Relaxed structures: amorphous Ge6Te59Se35

A learned potential made each cell by melting and quenching, and DFT then relaxed it at 0 K.

A cell of the glass, with its volume free (6 Ge, 35 Se and 59 Te atoms), relaxed in r2SCAN+rVV10:
100
Lattice="14.9976 0 0 0 14.9976 0 0 0 14.9976" pbc="T T T"
Se 8.572 1.998 0.002
Se 12.777 4.712 -0.001
Se 12.501 0.618 0.23
Te 3.368 0.823 0.642
Se 2.627 9.349 0.559
Te 8.618 12.044 0.721
Te 5.029 9.921 0.772
Te 6.319 13.686 0.954
Se 1.161 14.486 1.065
Te 10.202 8.431 1.29
Se 0.266 3.175 1.496
Te 1.651 5.33 1.666
Te 8.834 0.725 2.447
Te 14.5 11.986 2.518
Te 8.854 6.395 2.639
Te 6.066 7.639 2.822
Te 8.046 10.437 2.941
Te 11.145 2.08 3.03
Se 4.265 12.22 3.144
Se 12.078 11.508 3.158
Te 6.905 3.377 3.309
Te 11.611 5.875 3.512
Te 2.971 1.576 3.607
Te 2.825 8.558 3.59
Te 14.923 8.68 3.553
Te 11.818 8.933 3.772
Te 4.958 5.328 3.876
Se 14.65 6.165 3.93
Te 14.711 2.52 4.009
Te 6.615 12.449 4.25
Se 13.726 0.151 4.282
Te 5.569 1.097 4.323
Se 0.267 13.385 4.605
Te 10.415 3.862 5.074
Se 8.826 14.319 5.134
Te 3.153 11.33 5.298
Se 2.957 7.479 5.985
Se 9.834 10.777 6.08
Se 2.512 2.272 6.225
Te 0.203 5.132 6.457
Se 6.559 8.738 6.491
Te 10.856 14.673 6.583
Te 7.563 6.187 6.715
Se 4.898 2.489 6.88
Te 3.971 13.479 6.899
Te 14.526 10.488 7.104
Te 7.841 3.172 7.291
Te 1.558 14.685 7.396
Te 12.176 3.217 7.457
Te 13.5 7.037 7.521
Ge 8.163 10.039 7.602
Te 2.045 9.166 7.722
Te 11.438 11.727 7.794
Se 11.384 5.465 8.182
Se 7.175 12.085 8.392
Ge 6.123 5.902 8.817
Se 0.888 3.822 8.885
Te 4.152 4.096 8.868
Te 0.494 12.315 8.908
Se 11.737 9.351 9.019
Te 9.875 0.267 9.185
Se 4.972 7.953 9.245
Se 14.075 0.58 9.333
Te 9.318 8.837 9.662
Te 13.709 3.065 9.946
Te 8.827 3.473 9.851
Te 0.926 6.877 9.899
Se 4.17 11.156 10.165
Te 4.667 0.205 10.275
Se 7.428 5.509 10.747
Te 6.737 11.193 10.75
Te 12.205 14.405 10.694
Se 14.865 8.952 11.146
Te 5.115 2.73 11.244
Te 3.582 7.017 11.201
Te 9.781 12.427 11.281
Te 2.231 14.406 11.421
Se 11.66 6.959 11.903
Se 0.181 5.44 12.076
Se 11.208 2.903 12.301
Te 3.159 10.346 12.349
Ge 13.921 7.357 12.647
Se 10.54 10.377 12.713
Se 14.415 13.299 12.652
Se 0.075 2.042 13.126
Te 9.002 14.354 13.087
Te 6.089 13.886 13.158
Ge 11.14 5.1 13.285
Te 5.943 8.728 13.273
Te 8.627 7.863 13.612
Te 3.16 12.895 13.584
Se 8.852 5.274 13.927
Ge 12.906 2.573 13.951
Te 14.202 10.621 14.046
Te 2.966 4.964 14.214
Ge 14.639 14.975 14.274
Te 6.087 2.227 14.459
Se 11.726 11.145 14.594
Te 5.639 5.017 14.698
Se 14.165 8.108 14.863

A cell of the glass, with its volume free (6 Ge, 35 Se and 59 Te atoms), relaxed in r2SCAN+rVV10:
100
Lattice="15.0274 0 0 0 15.0274 0 0 0 15.0274" pbc="T T T"
Te 11.196 0.357 0.012
Ge 10.309 9.912 0.3
Te 0.976 13.815 0.747
Te 13.546 5.618 0.871
Se 8.9 8.049 0.899
Se 7.176 5.208 0.978
Se 3.004 4.629 1.188
Se 5.546 12.911 1.171
Te 10.265 3.279 1.293
Te 14.181 11.655 1.377
Te 1.969 6.932 1.787
Te 14.359 1.208 1.89
Te 8.744 14.525 1.992
Te 12.45 7.889 2.062
Se 2.823 10.327 2.118
Se 5.173 1.758 2.264
Se 11.092 11.015 2.289
Ge 6.149 3.9 2.69
Ge 4.456 11.793 3.001
Te 1.53 2.267 3.134
Te 12.604 3.24 3.113
Ge 9.026 8.282 3.296
Te 11.168 14.303 3.296
Te 0.569 10.507 3.518
Te 8.689 10.881 3.522
Te 5.143 7.588 3.599
Se 7.964 3.09 4.033
Se 4.553 5.044 4.003
Te 0.472 6.385 4.051
Se 7.325 14.094 4.149
Ge 6.45 1.249 4.226
Se 11.059 7.369 4.216
Se 5.931 10.402 4.261
Se 11.244 1.491 4.55
Se 7.465 7.024 4.573
Se 3.839 13.427 4.651
Te 1.255 13.654 4.784
Te 12.92 10.44 5.288
Te 1.172 1.264 5.674
Te 2.233 6.856 6.097
Te 12.982 13.155 6.142
Se 10.591 4.611 6.236
Se 5.294 1.605 6.297
Te 13.154 4.336 6.451
Te 1.735 9.571 6.515
Te 8.877 11.7 7.079
Se 14.258 9.386 7.168
Te 4.969 10.382 7.206
Se 9.298 1.042 7.353
Se 7.447 9.67 7.47
Te 0.245 13.162 7.685
Te 6.896 0.323 7.796
Te 1.358 4.36 7.904
Se 12.727 1.446 7.976
Ge 9.64 3.331 8.062
Se 7.531 4.424 8.303
Te 3.526 13.873 8.606
Te 13.827 5.765 8.739
Se 11.452 9.278 8.757
Te 11.004 6.662 9.246
Te 5.471 7.114 9.399
Te 1.192 2.05 9.553
Se 4.155 9.909 9.646
Te 9.098 12.524 9.799
Te 11.95 15.001 9.856
Se 10.694 3.875 10.11
Se 2.843 11.98 10.142
Te 13.752 12.89 10.174
Te 13.61 2.866 10.295
Se 0.987 7.87 10.474
Te 7.862 8.343 10.632
Se 6.748 12.087 10.628
Te 4.556 2.842 10.673
Te 7.19 3.653 10.731
Te 5.142 0.087 10.957
Te 10.567 10.11 11.031
Se 4.144 5.954 11.177
Te 14.764 9.818 11.454
Se 14.33 4.803 11.981
Te 11.56 7.497 12.145
Te 2.357 14.763 12.08
Se 8.327 14.717 12.356
Te 8.872 6.673 12.669
Te 2.645 7.878 12.66
Te 6.238 10.21 12.691
Te 9.971 1.679 12.793
Te 14.886 13.641 13.203
Se 6.309 0.312 13.428
Te 11.664 13.025 13.553
Te 1.311 10.211 13.702
Te 2.51 4.014 13.783
Te 5.742 5.709 13.801
Te 9.153 11.717 13.819
Te 14.881 3.198 13.875
Te 4.446 11.883 14.107
Se 8.446 3.174 14.206
Se 12.329 9.221 14.265
Te 3.184 0.639 14.462
Se 11.561 4.668 14.552
Te 4.885 8.276 14.606

A cell of the glass, with its volume free (6 Ge, 35 Se and 59 Te atoms), relaxed in r2SCAN+rVV10:
100
Lattice="14.992 0 0 0 14.992 0 0 0 14.992" pbc="T T T"
Te 1.848 7.778 0.019
Te 7.776 1.94 0.06
Te 8.19 5.499 0.232
Se 9.751 7.505 0.198
Se 12.102 4.275 0.384
Te 14.618 5.214 0.431
Te 14.931 10.185 0.374
Te 13.303 0.985 0.7
Te 6.902 13.939 0.709
Se 2.944 12.418 0.783
Te 0.768 14.023 0.888
Se 11.11 14.62 1.093
Se 13.135 8.814 1.566
Te 0.925 3.2 1.712
Se 6.257 11.639 1.673
Te 9.603 1.453 2.123
Se 10.249 11.495 2.258
Se 3.564 0.902 2.424
Te 5.341 8.156 2.439
Se 5.742 1.502 2.986
Te 8.191 4.877 3.017
Te 2.665 7.785 3.205
Te 3.049 13.463 3.212
Te 12.629 12.217 3.623
Te 13.496 0.45 3.822
Se 11.92 3.669 3.869
Te 3.935 4.842 3.965
Te 10.565 5.897 3.959
Te 14.64 6.578 4.124
Te 8.886 8.759 4.112
Te 13.083 9.371 4.123
Te 1.575 10.294 4.387
Te 1.055 3.872 4.472
Te 6.558 13.109 4.655
Te 9.243 12.689 4.987
Se 0.551 1.135 5.069
Te 5.405 2.843 5.207
Te 6.979 7.147 5.451
Te 14.914 12.595 5.572
Te 3.906 10.85 5.788
Se 11.198 0.469 5.908
Ge 11.431 2.844 6.019
Te 3.511 14.938 6.2
Te 3.679 6.643 6.383
Te 9.347 10.303 6.41
Se 5.999 14.599 6.732
Te 14.979 6.808 6.862
Se 9.483 3.892 6.957
Te 13.787 10.695 7.217
Se 9.256 0.073 7.426
Se 13.208 3.306 7.552
Te 12.558 5.782 7.648
Te 4.58 4.581 8.039
Te 2.044 3.376 8.088
Te 6.93 8.009 8.141
Se 11.994 12.332 8.147
Te 3.139 10.499 8.424
Te 2.164 13.705 8.376
Se 9.642 7.757 8.511
Ge 9.297 2.145 8.551
Se 4.041 8.036 8.766
Se 6.235 11.439 9.005
Te 13.334 14.246 9.124
Te 8.757 11.77 9.288
Se 7.239 2.352 9.766
Se 13.011 8.44 9.948
Se 3.489 0.024 10.134
Se 11.045 2.136 10.178
Ge 9.367 9.374 10.22
Te 1.479 6.236 10.443
Te 1.986 2.104 10.471
Se 7.636 0.228 10.738
Te 0.028 12.714 10.785
Se 14.406 4.784 11.024
Ge 12.918 6.579 11.432
Te 11.571 10.012 11.437
Te 5.636 12.532 11.376
Te 7.488 5.789 11.531
Ge 9.777 0.814 11.721
Te 4.772 5.439 11.661
Te 7.386 8.577 11.783
Se 10.818 5.587 11.894
Te 3.858 10.399 11.89
Se 11.074 13.833 12.056
Te 1.291 8.343 12.237
Se 5.33 1.469 12.774
Se 1.941 11.665 12.923
Te 0.731 14.59 12.89
Se 13.828 1.269 13.04
Te 9.382 12.113 12.993
Se 9.489 2.594 13.284
Se 13.32 7.488 13.612
Te 4.621 14.218 13.982
Se 3.601 2.541 14.058
Ge 11.412 6.171 14.149
Te 4.511 4.887 14.384
Te 4.798 8.644 14.681
Se 13.096 12.242 14.726
Te 7.309 10.07 14.884
Te 11.114 10.718 14.957

A cell of the glass, with its volume free (6 Ge, 35 Se and 59 Te atoms), relaxed in r2SCAN+rVV10:
100
Lattice="15.0113 0 0 0 15.0113 0 0 0 15.0113" pbc="T T T"
Te 1.037 7.512 0.041
Te 13.491 14.528 0.06
Te 9.804 5.193 0.287
Te 11.788 9.291 0.399
Te 7.021 10.521 0.572
Te 3.773 5.229 0.692
Te 6.573 4.87 0.82
Se 3.254 8.298 0.998
Se 0.148 11.104 1.172
Te 3.952 2.488 1.307
Se 1.5 1.958 1.607
Te 3.821 12.022 1.587
Te 9.109 8.646 1.678
Te 11.768 12.997 1.655
Se 13.436 2.951 2.209
Te 7.988 13.22 2.28
Te 11.15 1.907 2.482
Te 0.563 6.273 2.467
Te 5.345 14.143 2.576
Se 11.461 7.321 2.664
Te 5.494 9.788 2.808
Te 1.158 12.754 2.817
Te 7.23 7.296 3.496
Se 8.339 0.435 3.654
Te 2.223 8.085 3.771
Te 13.361 13.811 3.822
Se 9.932 3.671 3.859
Se 10.382 11.003 4.304
Ge 11.52 8.864 4.442
Se 4.85 5.04 4.58
Se 1.293 3.575 4.749
Se 13.717 9.783 4.757
Ge 12.446 11.763 5.204
Te 3.753 14.95 5.444
Se 13.023 4.363 5.64
Se 6.744 4.456 5.825
Te 8.175 8.643 5.794
Te 3.566 12.023 5.787
Te 3.542 3.135 5.864
Ge 11.018 3.1 5.903
Te 9.099 14.556 5.997
Se 0.992 12.235 6.079
Se 10.455 7.626 6.212
Se 11.443 0.833 6.313
Te 0.91 7.925 6.277
Te 6.82 12.256 6.298
Ge 14.844 3.247 6.616
Se 14.672 0.868 6.839
Te 4.945 7.838 6.96
Se 9.546 4.19 7.418
Te 2.113 0.668 7.642
Se 2.749 6.634 7.579
Se 12.542 12.219 7.556
Te 6.078 4.859 8.326
Se 0.866 4.249 8.541
Te 8.664 10.713 8.462
Te 0.896 12.64 8.644
Te 5.832 13.428 8.587
Te 10.32 12.886 8.66
Se 12.542 6.534 8.776
Te 7 2.346 9.064
Se 5.655 9.081 9.077
Te 4.027 11.26 9.099
Ge 10.99 4.772 9.189
Te 14.722 10.168 9.171
Ge 13.978 4.928 9.83
Se 8.3 6.978 9.754
Se 12.477 3.06 9.856
Te 4.701 1.305 10.205
Te 1.848 8.699 10.151
Te 9.948 9.037 10.493
Se 9.712 0.964 10.867
Te 0.405 1.294 10.873
Te 13.354 14.368 10.857
Se 9.491 5.342 10.956
Se 4.067 6.252 10.99
Te 2.27 14.265 11.609
Te 12.459 10.903 11.658
Se 6.57 13.671 11.754
Te 2.678 4.303 11.936
Se 14.767 5.617 11.928
Te 13.701 8.283 12.026
Te 4.271 11.643 12.028
Se 11.487 0.096 12.376
Se 4.569 2.643 12.381
Te 7.982 9.687 12.462
Te 2.03 9.922 12.634
Te 8.548 2.358 12.676
Te 8.647 12.333 12.703
Se 4.908 7.343 12.929
Te 7.192 6.281 13.494
Te 11.538 7.236 13.537
Te 11.177 3.362 13.724
Se 11.186 11.378 13.86
Te 14.826 12.351 13.956
Te 5.878 14.776 14.025
Te 0.749 1.894 14.082
Se 2.573 14.764 14.074
Te 8.464 0.434 14.77
Te 13.819 4.131 14.897

A cell of the glass, with its volume free (6 Ge, 35 Se and 59 Te atoms), relaxed in r2SCAN+rVV10:
100
Lattice="15.0658 0 0 0 15.0658 0 0 0 15.0658" pbc="T T T"
Te 13.311 4.635 0.332
Ge 15.003 0.964 0.432
Te 5.191 4.981 0.61
Se 5.401 10.31 0.623
Se 14.175 11.113 0.737
Te 11.634 11.358 0.664
Se 11.061 8.966 1.368
Te 2.521 9.142 1.533
Se 13.227 14.823 1.504
Te 8.619 13 1.642
Te 2.211 5.654 1.747
Te 7.026 6.875 1.842
Te 2.073 13.402 1.835
Te 5.819 13.149 1.982
Se 1.441 1.813 2.109
Ge 14.58 12.961 2.191
Te 5.367 0.741 2.623
Se 0.521 3.89 2.677
Se 14.296 7.407 2.654
Te 5.146 8.858 2.889
Te 11.023 2.382 2.972
Te 11.144 5.199 3.146
Se 8.002 9.339 3.093
Te 12.106 8.515 3.611
Te 1.006 8.825 3.813
Se 10.431 12.016 4.077
Se 13.061 1.659 4.426
Se 13.794 12.519 4.426
Te 5.596 4.778 4.464
Te 3.295 6.374 4.537
Se 9.394 14.656 4.534
Se 2.539 12.153 4.736
Te 8.803 2.205 4.764
Se 9.098 8.885 5.11
Se 1.151 0.644 5.308
Te 9.533 5.589 5.41
Te 4.213 14.021 5.439
Ge 0.632 13.357 5.518
Te 6.489 12.416 5.602
Se 13.607 5.598 5.747
Se 9.394 11.178 5.953
Te 4.361 2.939 6.175
Se 5.146 9.615 6.444
Te 6.559 1.36 6.674
Te 12.393 1.955 6.851
Se 9.435 14.29 6.888
Ge 11.615 5.998 6.975
Se 1.66 9.57 7.197
Te 3.807 7.61 7.389
Te 11.91 14.396 7.474
Se 11.268 8.287 7.625
Ge 1.255 0.449 7.672
Se 6.072 6.072 7.707
Te 0.125 5.814 7.78
Se 0.308 13.331 7.909
Te 8.821 7.524 8.044
Te 6.357 12.84 8.413
Se 3.463 0.678 8.549
Te 8.148 2.982 8.541
Te 14.856 8.444 8.501
Te 3.984 11.155 8.487
Se 0.238 2.231 8.871
Se 11.77 4.974 9.143
Se 2.989 4.655 9.775
Te 8.452 10.98 9.766
Ge 2.411 2.361 9.899
Te 9.362 5.598 10.076
Te 12.235 10.639 10.112
Te 6.171 5.961 10.265
Te 8.793 0.307 10.377
Se 12.478 2.065 10.498
Te 6.263 3.158 10.555
Te 5.863 9.651 10.668
Te 2.525 12.583 10.78
Se 0.943 5.217 10.876
Te 3.146 8.372 11.033
Te 14.041 0.16 11.326
Se 10.243 9.589 11.281
Te 13.365 6.818 11.741
Te 6.05 14.124 11.892
Te 10.417 1.908 11.971
Se 13.427 11.591 12.126
Te 8.629 12.959 12.129
Se 2.486 1.58 12.156
Te 1.231 10.094 12.179
Te 7.202 8.199 12.752
Te 12.227 13.762 12.816
Te 4.19 12.364 12.963
Se 3.553 3.373 13.167
Te 4.149 6.958 13.383
Te 1.727 5.367 13.511
Te 11.555 5.54 13.486
Te 14.955 7.975 13.725
Se 14.133 2.56 13.974
Te 1.488 14.327 14.316
Te 7.855 4.962 14.586
Te 7.687 10.216 14.613
Se 9.277 14.292 14.555
Te 8.423 2.129 14.874
Te 5.802 1.389 15.036

A cell of the glass, with its volume free (6 Ge, 35 Se and 59 Te atoms), relaxed in r2SCAN+rVV10:
100
Lattice="15.1161 0 0 0 15.1161 0 0 0 15.1161" pbc="T T T"
Ge 9.612 12.884 0.023
Se 10.449 0.004 0.236
Te 0.191 11.349 0.198
Se 11.405 11.297 0.223
Te 11.391 6.558 0.442
Te 13.164 13.125 0.635
Te 9.481 4.596 0.941
Se 2.734 0.172 1.104
Te 14.279 8.741 1.068
Te 7.972 9.958 1.16
Te 4.132 11.896 1.292
Ge 4.929 14.387 1.43
Ge 3.079 2.49 1.516
Te 2.451 5.933 1.452
Te 13.717 5.6 1.571
Se 5.403 2.907 1.732
Se 8.056 12.445 1.758
Te 7.447 6.175 1.907
Se 9.329 0.716 2.187
Te 4.576 8.129 2.661
Se 9.738 9.228 2.863
Se 13.028 9.493 3.125
Se 2.018 3.342 3.447
Se 6.014 14.638 3.535
Te 14.476 12.365 3.638
Se 2.1 8.264 3.674
Te 11.322 1.144 3.774
Ge 5.649 1.873 3.843
Te 0.795 14.754 3.948
Se 3.171 12.095 4.045
Te 5.175 10.594 4.109
Se 13.715 5.819 4.188
Te 10.85 5.766 4.398
Se 7.683 2.853 4.566
Te 10.557 12.259 4.62
Te 7.873 6.143 4.703
Te 8.388 8.963 5.006
Te 14.566 8.456 5.158
Te 3.44 2.005 5.288
Ge 2.96 7.705 5.839
Se 4.106 5.599 5.898
Te 0.625 11.148 5.918
Te 10.58 14.713 5.964
Te 13.32 2.199 6.452
Te 11.43 10.462 6.507
Te 6.999 12.321 6.513
Te 0.183 0.256 6.564
Te 4.711 9.479 6.709
Te 14.906 4.472 6.847
Te 11.459 6.544 7.009
Te 7.286 14.955 7.063
Te 6.745 3.176 7.16
Se 1.059 7.497 7.216
Se 4.647 0.452 7.507
Te 3.144 13.525 7.458
Te 13.608 11.89 7.674
Se 9.113 2.915 8.081
Te 8.901 6.992 8.066
Te 3.799 5.606 8.416
Te 8.075 10.966 8.658
Te 9.628 13.559 9.195
Te 5.656 7.532 9.293
Se 15.002 4.383 9.428
Te 1.942 9.612 9.501
Te 11.401 0.747 9.557
Se 1.461 1.153 9.643
Te 12.386 4.543 9.716
Te 14.325 9.887 9.747
Se 2.215 13.989 9.825
Te 5.481 3.118 9.921
Te 9.089 4.83 9.863
Te 5.405 11.275 10.421
Te 11.335 11.626 10.381
Te 13.847 14.706 11.025
Se 5.712 13.717 11.141
Se 11.499 8.014 11.368
Se 6.939 1.64 11.492
Te 2.738 2.203 11.606
Se 7.693 8.829 11.567
Te 5.18 5.74 11.765
Te 2.924 10.856 11.792
Te 10.289 1.721 11.953
Se 12.225 13.134 12.217
Te 9.395 7.089 12.332
Te 12.346 5.032 12.424
Te 1.718 6.784 12.386
Te 14.306 8.138 12.621
Se 14.807 10.659 12.78
Se 0.787 14.091 12.75
Se 8.735 12.578 12.979
Se 7.581 3.242 13.148
Se 12.317 2.513 13.228
Te 5.819 8.049 13.265
Ge 6.478 13.248 13.354
Te 0.798 1.416 13.461
Se 5.456 3.982 13.777
Se 5.295 11.332 14.094
Te 2.872 7.941 14.555
Se 6.3 0.048 14.754
Se 2.263 3.894 14.882
